Relaxed point defects in CdSnSbP (I212121)

Each is one defect in a periodic cell, named by the atoms that it adds and removes. Nearby atoms may have rearranged, and its site needn't be the most stable one. Unless it was free, the lattice is the bulk crystal's, which may come from another functional.

One P vacancy (Cd12P11Sb12Sn12, charge +3), relaxed in r2SCAN+rVV10:
47
Lattice="9.3986 3.0638 6.1457 9.3986 -3.0638 -6.1457 0 12.2553 0" pbc="T T T"
Cd 9.173 -1.194 -4.403
Cd 9.515 4.547 -4.361
P 7.557 5.972 -3.284
P 13.933 -0.053 -3.128
P 4.768 9.182 -3.062
P 11.16 3.031 -3.044
P 14.044 6.169 -2.991
P 7.67 0.119 -2.898
Sn 12.072 10.453 -2.651
Cd 15.69 1.376 -1.772
Cd 3.123 1.479 -1.755
Cd 3.177 7.571 -1.796
Cd 15.618 7.766 -1.752
Cd 9.625 1.469 -1.723
Sn 6.243 4.48 -1.677
Cd 8.918 7.278 -1.66
Sn 12.59 4.591 -1.599
Sn 6.207 10.708 -1.599
Sb 10.972 6.285 -0.08
Sb 13.502 9.575 -0.086
Sb 7.957 2.923 -0.019
Sb 14.174 2.945 0.002
Sb 1.598 3.031 0.028
Sb 4.867 6.251 0.004
Sb 7.912 9.215 0.013
Sb 11.566 11.86 -0.025
Sb 4.757 0.128 0.071
Sb 17.178 6.309 0.063
Sb 1.724 9.152 0.106
Sb 17.372 12.285 0.066
Sn 15.551 10.766 1.529
Sn 3.24 4.664 1.588
Sn 9.402 4.652 1.622
Sn 15.631 4.647 1.675
Sn 9.528 10.774 1.679
Cd 6.357 1.618 1.827
Cd 12.567 1.625 1.841
Cd 12.481 7.723 1.814
Cd 6.345 7.78 1.845
Sn 3.189 10.819 1.782
P 10.86 3.065 3.052
P 7.865 6.078 3.094
P 14.083 6.127 3.054
P 7.98 12.289 3.104
P 10.817 9.161 3.174
Sn 9.508 13.74 4.525
Sn 9.272 7.651 4.566

One P vacancy (Cd12P11Sb12Sn12, charge -3), relaxed in r2SCAN+rVV10:
47
Lattice="9.3986 3.0638 6.1457 9.3986 -3.0638 -6.1457 0 12.2553 0" pbc="T T T"
Cd 9.491 4.655 -4.43
Sn 12.288 7.834 -4.078
Cd 9.484 -1.914 -3.868
P 7.753 -0.007 -3.059
P 14.027 0.048 -3.05
P 4.725 3.065 -3.075
P 11.109 3.064 -3.079
P 7.75 6.13 -3.107
P 14.021 6.088 -3.102
P 4.865 9.195 -3.079
Cd 9.46 8.011 -2.248
Sn 12.292 10.558 -2.078
Cd 3.11 7.682 -1.87
Cd 15.694 1.548 -1.8
Cd 15.608 7.66 -1.759
Cd 9.485 1.472 -1.735
Cd 3.103 1.559 -1.662
Sn 6.252 4.612 -1.691
Sn 12.573 4.612 -1.637
Sn 6.264 10.749 -1.569
Sb 10.869 6.349 -0.248
Sb 13.993 9.229 -0.114
Sb 17.299 0.161 0.031
Sb 7.837 2.983 -0.042
Sb 14.083 2.961 0.029
Sb 4.686 6.238 -0.038
Sb 17.233 6.213 0.028
Sb 7.883 9.041 -0.031
Sb 1.703 9.23 -0.022
Sb 11.096 12.221 0.011
Sb 4.593 12.227 0.106
Sb 1.462 2.845 0.25
Sn 9.42 4.661 1.546
Sn 3.178 4.581 1.626
Sn 9.395 10.715 1.63
Sn 15.667 10.711 1.555
Cd 6.213 1.54 1.748
Sn 15.651 4.585 1.682
Cd 12.509 7.642 1.661
Cd 6.288 7.647 1.8
Cd 12.505 1.513 1.857
P 10.854 3.134 3.059
P 7.975 6.13 3.068
P 10.853 9.125 3.08
P 7.92 12.258 3.069
Sn 9.396 13.8 4.509
Sn 9.42 7.596 4.593

One P vacancy (Cd12P11Sb12Sn12, charge +1), relaxed in r2SCAN+rVV10:
47
Lattice="9.3986 3.0638 6.1457 9.3986 -3.0638 -6.1457 0 12.2553 0" pbc="T T T"
Cd 8.983 -1.114 -4.5
Cd 9.531 4.596 -4.459
P 7.576 5.962 -3.261
P 14.017 -0.025 -3.063
P 11.112 3.067 -3.077
P 14.022 6.155 -3.089
P 4.769 9.194 -3.075
P 7.584 0.17 -2.895
Sn 12.445 10.466 -1.997
Cd 3.125 1.426 -1.778
Cd 15.719 1.453 -1.774
Cd 3.16 7.605 -1.787
Cd 15.723 7.625 -1.806
Cd 9.536 1.536 -1.693
Sn 6.19 4.511 -1.667
Sn 12.599 4.596 -1.666
Cd 8.966 7.24 -1.649
Sn 6.169 10.717 -1.577
Sb 11.182 -0.054 -0.121
Sb 11.003 6.256 -0.076
Sb 14.071 9.108 -0.127
Sb 7.86 2.98 -0.03
Sb 14.151 2.977 -0.019
Sb 4.762 6.215 0.014
Sb 17.258 6.213 0.023
Sb 7.919 9.2 -0.035
Sb 17.312 12.26 0.03
Sb 4.676 0.092 0.115
Sb 1.61 2.938 0.065
Sb 1.777 9.248 0.111
Sn 9.39 4.64 1.599
Sn 15.563 10.737 1.565
Sn 9.496 10.808 1.621
Sn 3.201 4.602 1.658
Sn 15.592 4.677 1.655
Cd 6.327 1.572 1.805
Cd 12.553 1.589 1.788
Cd 6.333 7.743 1.768
Cd 12.52 7.769 1.767
Sn 3.058 10.976 1.975
P 10.835 3.049 3.031
P 7.911 6.128 3.072
P 14.051 6.128 3.065
P 10.84 9.21 3.111
P 7.974 12.258 3.072
Sn 9.393 7.618 4.542
Sn 9.489 13.713 4.524

One P vacancy (Cd12P11Sb12Sn12, charge -1), relaxed in r2SCAN+rVV10:
47
Lattice="9.3986 3.0638 6.1457 9.3986 -3.0638 -6.1457 0 12.2553 0" pbc="T T T"
Cd 9.524 4.578 -4.5
Cd 9.386 -1.354 -4.143
Sn 12.17 7.7 -4.12
P 7.639 6.023 -3.286
P 4.737 3.06 -3.087
P 11.121 3.062 -3.077
P 4.835 9.194 -3.077
P 14.019 0.045 -2.972
P 7.666 0.086 -2.896
Sn 12.14 10.705 -2.044
Cd 9.27 7.431 -1.931
Cd 3.138 7.615 -1.904
Cd 15.573 7.656 -1.82
Cd 3.159 1.496 -1.694
Cd 15.782 1.509 -1.712
Cd 9.508 1.555 -1.658
Sn 6.248 4.57 -1.682
Sn 12.651 4.563 -1.679
Sn 6.178 10.731 -1.524
Sb 13.908 9.246 -0.24
Sb 10.997 6.198 -0.116
Sb 4.741 6.255 -0.054
Sb 1.724 9.128 -0.072
Sb 7.978 9.14 -0.117
Sb 14.136 2.945 0.042
Sb 7.795 2.969 0.005
Sb 17.201 6.233 -0.016
Sb 11.119 0.087 0.07
Sb 17.402 0.081 0.139
Sb 1.602 2.999 0.107
Sb 4.52 12.217 0.209
Sn 15.573 10.736 1.499
Sn 9.409 4.597 1.601
Sn 9.445 10.786 1.625
Sn 3.258 4.634 1.664
Sn 15.663 4.616 1.663
Cd 6.384 7.674 1.719
Cd 12.563 7.707 1.676
Cd 6.178 1.534 1.81
Cd 12.541 1.588 1.902
P 4.626 9.142 2.96
P 10.851 9.146 3.03
P 10.845 3.109 3.109
P 7.976 6.124 3.071
P 7.914 12.257 3.072
Sn 9.408 7.658 4.536
Sn 9.435 13.736 4.525

One P vacancy (Cd12P11Sb12Sn12, charge +2, atomic moments summing to 0.5 μB), relaxed in r2SCAN+rVV10:
47
Lattice="9.3986 3.0638 6.1457 9.3986 -3.0638 -6.1457 0 12.2553 0" pbc="T T T"
Cd 9.19 -1.204 -4.401
Cd 9.535 4.559 -4.387
P 7.563 5.955 -3.283
P 13.936 -0.049 -3.123
P 11.174 3.034 -3.054
P 14.059 6.142 -3.057
P 4.802 9.204 -3.049
P 7.688 0.132 -2.902
Sn 11.979 10.525 -2.676
Cd 15.683 1.395 -1.766
Cd 3.171 7.619 -1.788
Cd 15.598 7.739 -1.777
Cd 3.133 1.471 -1.746
Cd 9.663 1.451 -1.721
Sn 6.255 4.461 -1.674
Cd 8.929 7.266 -1.657
Sn 12.62 4.597 -1.622
Sn 6.227 10.736 -1.585
Sb 10.986 6.267 -0.084
Sb 13.478 9.6 -0.101
Sb 7.973 2.902 -0.024
Sb 1.597 3.039 0.017
Sb 14.16 2.952 0.017
Sb 4.864 6.242 -0.03
Sb 7.924 9.216 0.001
Sb 11.534 11.877 0.03
Sb 4.726 0.095 0.088
Sb 17.178 6.309 0.056
Sb 1.738 9.167 0.092
Sb 17.338 12.29 0.08
Sn 15.538 10.75 1.548
Sn 9.426 4.624 1.624
Sn 3.257 4.664 1.579
Sn 15.637 4.65 1.671
Sn 9.51 10.768 1.701
Cd 6.334 1.611 1.805
Cd 6.372 7.729 1.816
Cd 12.479 7.735 1.802
Cd 12.565 1.598 1.855
Sn 3.115 10.862 1.868
P 14.084 6.127 3.049
P 10.861 3.052 3.073
P 7.899 6.063 3.09
P 7.961 12.296 3.114
P 10.827 9.168 3.179
Sn 9.285 7.657 4.556
Sn 9.488 13.741 4.555

One P vacancy (Cd12P11Sb12Sn12, charge -2, atomic moments summing to 0.5 μB), relaxed in r2SCAN+rVV10:
47
Lattice="9.3986 3.0638 6.1457 9.3986 -3.0638 -6.1457 0 12.2553 0" pbc="T T T"
Cd 9.481 4.633 -4.438
Sn 12.239 7.749 -4.139
Cd 9.538 -1.828 -3.86
P 7.732 6.142 -3.154
P 4.746 3.065 -3.076
P 11.108 3.065 -3.078
P 4.846 9.194 -3.078
P 7.737 -0.018 -3.012
P 14.029 0.043 -3.018
Cd 9.515 7.932 -2.269
Sn 12.24 10.646 -2.013
Cd 3.117 7.654 -1.888
Cd 15.714 1.553 -1.759
Cd 15.6 7.666 -1.786
Cd 9.475 1.494 -1.725
Cd 3.11 1.559 -1.663
Sn 6.264 4.619 -1.69
Sn 12.59 4.607 -1.655
Sn 6.235 10.732 -1.549
Sb 10.883 6.315 -0.233
Sb 13.964 9.221 -0.15
Sb 7.939 9.044 -0.095
Sb 1.681 9.174 -0.059
Sb 7.817 2.976 -0.031
Sb 14.085 2.964 0.035
Sb 4.688 6.234 -0.042
Sb 17.212 6.22 0.018
Sb 11.075 0.026 0.05
Sb 17.348 0.157 0.094
Sb 4.566 12.233 0.14
Sb 1.479 2.878 0.232
Sn 15.634 10.725 1.536
Sn 3.192 4.589 1.644
Sn 9.413 4.645 1.554
Sn 9.402 10.717 1.631
Sn 15.664 4.577 1.681
Cd 12.513 7.639 1.66
Cd 6.207 1.531 1.776
Cd 6.314 7.642 1.757
Cd 12.514 1.543 1.879
P 4.626 9.154 3.008
P 10.853 3.141 3.073
P 7.972 6.129 3.069
P 10.852 9.117 3.068
P 7.919 12.257 3.07
Sn 9.401 13.798 4.51
Sn 9.412 7.612 4.586

One Cd vacancy (Cd11P12Sb12Sn12, charge -2), relaxed in r2SCAN+rVV10:
47
Lattice="9.3986 3.0638 6.1457 9.3986 -3.0638 -6.1457 0 12.2553 0" pbc="T T T"
Cd 9.396 4.582 -4.387
P 7.694 -0.156 -3.331
P 11.108 9.329 -3.301
P 11.064 3.009 -3.104
P 14.037 6.081 -3.085
P 7.74 6.166 -3.097
P 4.774 9.179 -3.067
P 14.075 0.013 -2.988
P 4.733 3.086 -3.004
Cd 9.301 1.372 -1.97
Cd 9.466 7.825 -1.955
Cd 3.103 7.65 -1.783
Cd 15.671 7.668 -1.791
Sn 12.509 4.572 -1.672
Sn 12.55 10.665 -1.683
Sn 6.253 10.779 -1.701
Cd 15.817 1.444 -1.614
Cd 2.971 1.635 -1.638
Sn 6.274 4.632 -1.648
Sb 10.935 0.049 -0.062
Sb 7.876 2.962 -0.074
Sb 10.964 6.283 -0.082
Sb 7.812 9.115 -0.054
Sb 4.698 0.091 -0.017
Sb 14.076 2.99 -0.016
Sb 4.65 6.156 0.036
Sb 17.208 6.158 -0.008
Sb 1.545 9.164 -0.032
Sb 14.157 9.164 0.028
Sb 17.566 0.379 0.344
Sb 1.273 2.717 0.342
Sn 3.109 4.456 1.64
Sn 9.433 4.61 1.588
Sn 3.177 10.706 1.649
Sn 9.381 10.712 1.644
Sn 15.751 10.862 1.59
Sn 15.587 4.609 1.688
Cd 12.498 1.508 1.768
Cd 6.276 1.555 1.776
Cd 6.307 7.597 1.783
Cd 12.538 7.688 1.783
P 10.871 3.083 3.065
P 7.966 6.083 3.087
P 10.83 9.157 3.099
P 7.947 12.292 3.09
Sn 9.475 7.536 4.602
Sn 9.315 13.93 4.574

One Sn vacancy (Cd12P12Sb12Sn11, charge -4), relaxed in r2SCAN+rVV10:
47
Lattice="9.3986 3.0638 6.1457 9.3986 -3.0638 -6.1457 0 12.2553 0" pbc="T T T"
Cd 9.387 4.569 -4.398
Cd 9.419 -1.563 -4.209
P 4.835 3.045 -3.083
P 11.066 3.037 -3.056
P 7.755 6.162 -3.064
P 7.713 -0.013 -2.98
P 11.112 9.175 -2.947
Cd 2.997 7.554 -1.949
Cd 3.12 1.519 -1.789
Cd 15.679 1.581 -1.763
Sn 12.534 4.633 -1.667
Cd 9.584 1.381 -1.608
Sn 6.28 4.614 -1.645
Cd 9.2 7.811 -1.596
Sn 6.28 10.545 -1.592
Sn 12.502 10.889 -1.544
Sb 17.208 6.175 -0.077
Sb 1.543 9.137 -0.059
Sb 14.121 9.083 -0.08
Sb 4.711 0.046 -0.032
Sb 7.841 2.97 -0.022
Sb 14.006 2.953 0.03
Sb 10.958 6.249 -0.001
Sb 4.72 6.303 -0.036
Sb 17.254 0.103 0.057
Sb 1.575 2.945 0.079
Sb 8.101 9.587 0.261
Sb 10.61 11.834 0.267
Cd 12.269 1.368 1.605
Sn 15.697 4.539 1.64
Sn 3.195 4.629 1.622
Sn 9.402 4.597 1.642
Cd 6.468 7.79 1.626
Sn 3.098 10.745 1.642
Sn 15.629 10.704 1.615
Cd 6.303 1.455 1.849
Cd 12.533 7.707 1.872
P 8.133 12.195 2.802
P 10.719 9.188 2.888
P 4.662 3.086 3.047
P 4.624 9.188 3.014
P 14.122 12.241 2.997
P 10.844 3.048 3.079
P 7.968 6.146 3.089
Cd 6.388 10.859 4.161
Sn 9.265 13.752 4.427
Sn 9.538 7.669 4.475

One Sn vacancy (Cd12P12Sb12Sn11, charge -2), relaxed in r2SCAN+rVV10:
47
Lattice="9.3986 3.0638 6.1457 9.3986 -3.0638 -6.1457 0 12.2553 0" pbc="T T T"
Cd 9.34 4.552 -4.404
Cd 9.451 -1.544 -4.323
P 7.741 0.003 -3.098
P 4.832 3.039 -3.069
P 11.044 3.04 -3.056
P 7.747 6.176 -3.08
P 14.057 6.154 -3.096
P 11.087 9.13 -3.071
P 13.93 0.019 -3.005
P 4.811 9.156 -3.04
Cd 15.784 7.855 -1.95
Cd 3.023 7.527 -1.904
Cd 3.151 1.482 -1.789
Cd 15.669 1.564 -1.805
Cd 9.421 1.461 -1.702
Sn 12.539 4.599 -1.665
Cd 9.307 7.76 -1.706
Sn 6.282 4.631 -1.649
Sn 6.425 10.636 -1.575
Sn 12.353 10.773 -1.549
Sb 17.162 6.16 -0.094
Sb 1.523 9.091 -0.066
Sb 14.083 9.102 -0.053
Sb 4.752 0.033 -0.012
Sb 17.251 0.117 0.006
Sb 13.954 2.853 0.015
Sb 1.636 3.001 0.034
Sb 7.757 2.966 0.021
Sb 10.997 6.238 -0.013
Sb 4.792 6.363 0.002
Sb 8.429 9.604 0.25
Sb 10.359 11.867 0.236
Sn 15.622 4.521 1.601
Sn 9.412 4.579 1.591
Sn 3.2 4.666 1.645
Sn 3.127 10.683 1.587
Sn 15.64 10.732 1.6
Cd 12.318 1.302 1.815
Cd 6.484 7.811 1.785
Cd 12.543 7.685 1.895
Cd 6.22 1.486 1.955
P 8.112 12.249 2.814
P 10.746 9.207 2.872
P 10.833 3.037 3.076
P 8 6.153 3.073
Sn 9.278 13.749 4.443
Sn 9.54 7.703 4.467

One Sn vacancy (Cd12P12Sb12Sn11, charge -3, atomic moments summing to 0.5 μB), relaxed in r2SCAN+rVV10:
47
Lattice="9.3986 3.0638 6.1457 9.3986 -3.0638 -6.1457 0 12.2553 0" pbc="T T T"
Cd 9.357 4.562 -4.405
Cd 9.439 -1.55 -4.284
P 4.838 3.041 -3.075
P 11.049 3.045 -3.056
P 7.746 6.165 -3.077
P 4.766 9.161 -3.084
P 7.735 -0.007 -3.043
P 13.981 0.023 -3.041
P 11.093 9.148 -3.021
Cd 15.781 7.829 -1.964
Cd 3.009 7.529 -1.916
Cd 3.146 1.497 -1.79
Cd 15.668 1.577 -1.781
Cd 9.492 1.428 -1.656
Sn 12.538 4.614 -1.664
Cd 9.263 7.777 -1.67
Sn 6.279 4.627 -1.643
Sn 6.361 10.589 -1.585
Sn 12.414 10.821 -1.545
Sb 17.185 6.164 -0.09
Sb 1.529 9.115 -0.064
Sb 14.096 9.093 -0.063
Sb 4.737 0.032 -0.021
Sb 17.246 0.11 0.03
Sb 13.977 2.901 0.03
Sb 7.791 2.97 0.006
Sb 10.977 6.24 -0.008
Sb 4.766 6.343 -0.006
Sb 1.616 2.979 0.051
Sb 8.268 9.575 0.238
Sb 10.493 11.876 0.255
Sn 15.662 4.529 1.62
Sn 9.407 4.586 1.619
Sn 3.197 4.657 1.637
Sn 3.118 10.705 1.613
Sn 15.631 10.718 1.609
Cd 12.293 1.316 1.722
Cd 6.508 7.825 1.697
Cd 6.246 1.479 1.911
Cd 12.536 7.687 1.886
P 8.116 12.235 2.813
P 10.732 9.198 2.874
P 4.647 9.196 3.03
P 10.842 3.044 3.079
P 7.983 6.147 3.082
Sn 9.272 13.757 4.437
Sn 9.54 7.685 4.466

One interstitial P atom (Cd12P13Sb12Sn12, charge +1), loosely relaxed in r2SCAN+rVV10:
49
Lattice="9.3986 3.0638 6.1457 9.3986 -3.0638 -6.1457 0 12.2553 0" pbc="T T T"
Cd 9.45 4.539 -4.388
Cd 9.164 -0.999 -4.288
P 10.474 8.403 -3.728
P 7.494 5.865 -3.246
P 11.121 3.061 -3.076
P 4.866 9.194 -3.074
P 7.502 0.249 -2.904
P 10.485 10.008 -2.385
Cd 3.236 7.554 -1.957
Cd 9.144 7.12 -1.86
Cd 15.857 1.546 -1.771
Cd 9.456 1.576 -1.762
Cd 15.691 7.652 -1.806
Cd 3.127 1.4 -1.723
Sn 6.103 4.482 -1.653
Sn 12.636 4.51 -1.642
Sn 6.308 10.673 -1.583
Sn 12.63 11.071 -1.528
Sb 1.61 8.88 -0.182
Sb 11.06 6.213 -0.097
Sb 8.032 9.07 -0.074
Sb 14.109 9.212 -0.1
Sb 14.178 2.899 0.017
Sb 7.819 3.006 -0.026
Sb 17.216 6.176 0.017
Sb 4.787 6.289 -0.02
Sb 17.437 0.108 0.087
Sb 1.674 2.977 0.092
Sb 4.708 12.229 0.096
Sb 11.019 0.306 0.18
Sn 3.205 10.384 1.519
Sn 9.451 4.617 1.579
Sn 3.246 4.682 1.638
Sn 15.509 4.697 1.648
Sn 9.464 10.774 1.638
Sn 15.699 10.763 1.586
Cd 12.516 7.791 1.715
Cd 6.296 1.531 1.799
Cd 6.449 7.655 1.779
Cd 12.624 1.643 1.965
P 10.834 3.089 3.096
P 4.74 3.184 3.057
P 8.063 6.131 3.073
P 13.951 6.124 3.065
P 4.717 9.081 3.082
P 10.843 9.171 3.054
P 7.937 12.251 3.069
Sn 9.458 13.729 4.501
Sn 9.462 7.636 4.565

One interstitial P atom (Cd12P13Sb12Sn12, charge +3), loosely relaxed in r2SCAN+rVV10:
49
Lattice="9.3986 3.0638 6.1457 9.3986 -3.0638 -6.1457 0 12.2553 0" pbc="T T T"
Sb 8.592 9.145 -5.529
Cd 9.489 4.443 -4.428
Cd 9.211 -0.528 -4.138
P 10.334 8.307 -3.723
P 7.394 5.675 -3.362
P 14.067 0.053 -3.054
P 11.178 3.061 -3.07
P 14.064 6.072 -3.087
P 4.909 9.192 -3.077
P 7.397 0.452 -2.788
P 10.327 10.082 -2.426
Cd 9.213 6.66 -2.019
Cd 3.239 7.564 -2.027
Cd 15.742 1.634 -1.904
Cd 15.622 7.678 -1.81
Cd 3.085 1.354 -1.726
Cd 9.487 1.677 -1.713
Sn 6.05 4.421 -1.648
Sn 12.708 4.466 -1.621
Sn 6.362 10.688 -1.627
Sn 12.533 11.044 -1.431
Sb 8.595 9.241 -0.616
Sb 1.586 8.827 -0.233
Sb 11.106 6.16 -0.095
Sb 4.841 6.358 -0.079
Sb 14.115 9.236 -0.065
Sb 7.758 2.986 0.007
Sb 17.161 6.204 -0.011
Sb 14.24 2.837 0.084
Sb 1.715 3.026 0.094
Sb 4.717 12.205 0.06
Sb 10.988 0.355 0.231
Sn 3.135 10.392 1.424
Sn 9.442 4.585 1.549
Sn 3.31 4.724 1.626
Sn 15.453 4.773 1.645
Sn 15.757 10.755 1.62
Cd 12.478 7.833 1.721
Sn 9.426 10.805 1.668
Cd 6.22 1.51 1.805
Cd 6.344 7.552 1.914
Cd 12.632 1.633 2.026
P 10.783 3.063 3.095
P 8.092 6.126 3.077
P 13.845 6.127 3.07
P 10.788 9.191 3.053
P 7.852 12.256 3.07
Sn 9.425 13.699 4.481
Sn 9.45 7.666 4.598

One interstitial P atom (Cd12P13Sb12Sn12, charge -1), loosely relaxed in r2SCAN+rVV10:
49
Lattice="9.3986 3.0638 6.1457 9.3986 -3.0638 -6.1457 0 12.2553 0" pbc="T T T"
Cd 9.471 -1.49 -4.335
Cd 9.591 4.299 -4.16
P 7.263 5.123 -3.617
P 7.705 -0.043 -3.091
P 14.012 6.077 -3.096
P 11.29 9.318 -3.14
P 11.295 2.837 -3.045
P 7.252 7.028 -2.569
Cd 15.713 1.583 -1.958
Cd 9.583 7.855 -2.025
Cd 2.913 1.234 -1.772
Cd 9.473 1.398 -1.841
Cd 3.122 7.66 -1.775
Sn 6.101 4 -1.717
Cd 15.649 7.51 -1.706
Sn 12.573 4.543 -1.65
Sn 6.24 10.739 -1.616
Sn 12.759 10.669 -1.533
Sb 4.955 6.13 -0.278
Sb 17.243 0.246 -0.061
Sb 14.106 2.886 -0.068
Sb 10.895 6.191 -0.142
Sb 7.927 9.125 -0.065
Sb 11.03 -0.004 -0.014
Sb 4.709 0.087 0.032
Sb 7.845 2.719 0.03
Sb 1.628 2.984 -0.016
Sb 17.321 6.112 0.023
Sb 1.503 9.03 0.103
Sb 14.341 9.097 0.225
Sn 3.376 4.56 1.493
Sn 9.255 4.603 1.516
Sn 15.636 4.49 1.574
Sn 3.177 10.68 1.609
Cd 12.313 1.748 1.744
Cd 12.514 7.566 1.729
Cd 6.263 7.714 1.658
Sn 9.424 10.698 1.656
Sn 15.495 11.219 1.675
Cd 6.319 1.378 1.926
P 7.907 6.197 2.94
P 13.911 5.728 2.992
P 4.72 3.012 3.056
P 10.561 3.019 3.058
P 10.896 9.144 3.054
P 13.915 12.564 3.112
P 7.911 12.089 3.173
Sn 9.42 7.595 4.453
Sn 9.258 13.685 4.597

One interstitial P atom (Cd12P13Sb12Sn12, charge -3), loosely relaxed in r2SCAN+rVV10:
49
Lattice="9.3986 3.0638 6.1457 9.3986 -3.0638 -6.1457 0 12.2553 0" pbc="T T T"
Cd 9.418 -1.636 -4.228
Cd 9.505 4.059 -3.687
P 7.199 4.998 -3.61
P 11.415 9.327 -3.214
P 7.674 -0.135 -3.108
P 11.371 2.706 -2.786
P 7.33 6.947 -2.602
Cd 9.638 7.903 -2.14
Cd 15.686 7.57 -1.856
Cd 15.731 1.644 -1.847
Cd 3.03 7.685 -1.775
Cd 9.344 1.217 -1.718
Sn 5.847 4.085 -1.698
Cd 2.766 1.249 -1.627
Sn 12.708 4.535 -1.592
Sn 6.236 10.718 -1.585
Sn 12.744 10.729 -1.557
Sb 4.796 6.174 -0.156
Sb 10.894 6.172 -0.238
Sb 17.706 6.513 -0.231
Sb 17.286 0.147 -0.09
Sb 7.739 2.826 -0.066
Sb 7.957 9.067 -0.1
Sb 4.631 12.257 0.043
Sb 11.122 0.087 0.065
Sb 1.442 3.016 0.071
Sb 14.411 3.174 0.089
Sb 1.099 8.619 0.097
Sb 14.343 9.109 0.109
Sn 9.291 4.569 1.478
Sn 3.031 10.475 1.488
Sn 3.269 4.536 1.551
Cd 12.546 7.538 1.6
Sn 9.443 10.711 1.583
Cd 12.548 1.885 1.72
Cd 6.336 7.654 1.694
Sn 15.514 11.15 1.68
Cd 6.223 1.476 1.806
Sn 15.872 4.972 1.784
P 11.005 9.161 2.874
P 10.599 2.962 3.006
P 7.987 6.155 2.962
P 4.652 9.119 3.006
P 7.861 12.168 2.963
P 4.744 3.093 3.084
P 13.673 5.756 3.069
P 13.929 12.514 3.134
Sn 9.519 7.703 4.328
Sn 9.27 13.584 4.507

One interstitial P atom (Cd12P13Sb12Sn12, charge +2, atomic moments summing to 0.5 μB), loosely relaxed in r2SCAN+rVV10:
49
Lattice="9.3986 3.0638 6.1457 9.3986 -3.0638 -6.1457 0 12.2553 0" pbc="T T T"
Cd 9.525 4.456 -4.442
Cd 9.213 -0.765 -4.213
P 10.408 8.344 -3.738
P 7.369 5.693 -3.42
P 4.89 9.196 -3.053
P 14.085 0.088 -3.03
P 11.16 3.054 -3.045
P 7.453 0.363 -2.875
P 10.374 10.037 -2.381
Cd 9.218 6.704 -2.134
Cd 3.186 7.612 -1.977
Cd 15.657 7.683 -1.772
Cd 3.106 1.343 -1.699
Cd 15.882 1.461 -1.71
Cd 9.443 1.639 -1.728
Sn 6.051 4.466 -1.662
Sn 12.674 4.509 -1.616
Sn 6.379 10.682 -1.615
Sn 12.539 11.091 -1.427
Sb 8.62 9.234 -0.598
Sb 1.61 8.935 -0.169
Sb 11.039 6.199 -0.12
Sb 4.804 6.361 -0.065
Sb 14.057 9.218 -0.081
Sb 14.218 2.896 0.035
Sb 7.751 3.009 -0.002
Sb 17.201 6.19 0.007
Sb 1.725 3.013 0.097
Sb 4.751 12.198 0.087
Sb 17.548 0.119 0.232
Sb 10.993 0.391 0.248
Sn 3.193 10.432 1.548
Sn 9.454 4.583 1.557
Sn 15.467 4.76 1.648
Sn 15.683 10.772 1.576
Sn 3.298 4.717 1.652
Cd 12.465 7.795 1.726
Sn 9.45 10.81 1.675
Cd 6.232 1.535 1.827
Cd 6.34 7.454 1.948
Cd 12.68 1.675 2.011
P 10.811 3.066 3.099
P 8.094 6.084 3.097
P 13.867 6.11 3.083
P 4.739 9.097 3.088
P 10.809 9.186 3.068
P 7.876 12.259 3.078
Sn 9.411 13.739 4.5
Sn 9.458 7.639 4.585

One interstitial P atom (Cd12P13Sb12Sn12, charge -2, atomic moments summing to 0.5 μB), loosely relaxed in r2SCAN+rVV10:
49
Lattice="9.3986 3.0638 6.1457 9.3986 -3.0638 -6.1457 0 12.2553 0" pbc="T T T"
Cd 9.397 -1.469 -4.45
Cd 9.621 4.227 -3.85
P 7.28 5.098 -3.579
P 11.311 9.411 -3.27
P 7.687 -0.049 -3.109
P 14.054 6.082 -3.098
P 11.352 2.701 -2.892
P 7.242 7.035 -2.594
Cd 9.581 7.927 -2.232
Cd 15.767 1.558 -1.942
Cd 2.899 1.177 -1.818
Cd 9.367 1.36 -1.749
Sn 6.054 4.011 -1.699
Sn 12.607 4.549 -1.656
Cd 15.662 7.483 -1.656
Cd 3.06 7.676 -1.716
Sn 6.234 10.714 -1.629
Sn 12.712 10.715 -1.582
Sb 4.912 6.135 -0.255
Sb 10.887 6.299 -0.34
Sb 17.262 0.096 -0.109
Sb 14.152 2.904 -0.061
Sb 1.632 2.982 -0.071
Sb 7.98 9.101 -0.127
Sb 11.033 0.024 0.024
Sb 4.724 0.085 0.019
Sb 7.851 2.849 0.077
Sb 17.392 6.188 0.11
Sb 14.254 9.123 0.163
Sb 1.485 8.887 0.327
Sn 3.352 4.541 1.504
Sn 9.377 4.74 1.504
Sn 15.647 4.542 1.575
Cd 6.284 7.747 1.623
Sn 3.192 10.667 1.603
Cd 12.462 7.557 1.673
Sn 9.414 10.686 1.655
Sn 15.447 11.192 1.651
Cd 12.326 1.82 1.77
Cd 6.371 1.379 1.914
P 7.888 6.234 2.929
P 4.746 3.011 3.041
P 13.879 5.741 2.977
P 10.493 3.009 3.051
P 10.891 9.143 3.052
P 13.884 12.55 3.116
P 7.894 12.042 3.189
Sn 9.386 7.629 4.458
Sn 9.394 13.523 4.614
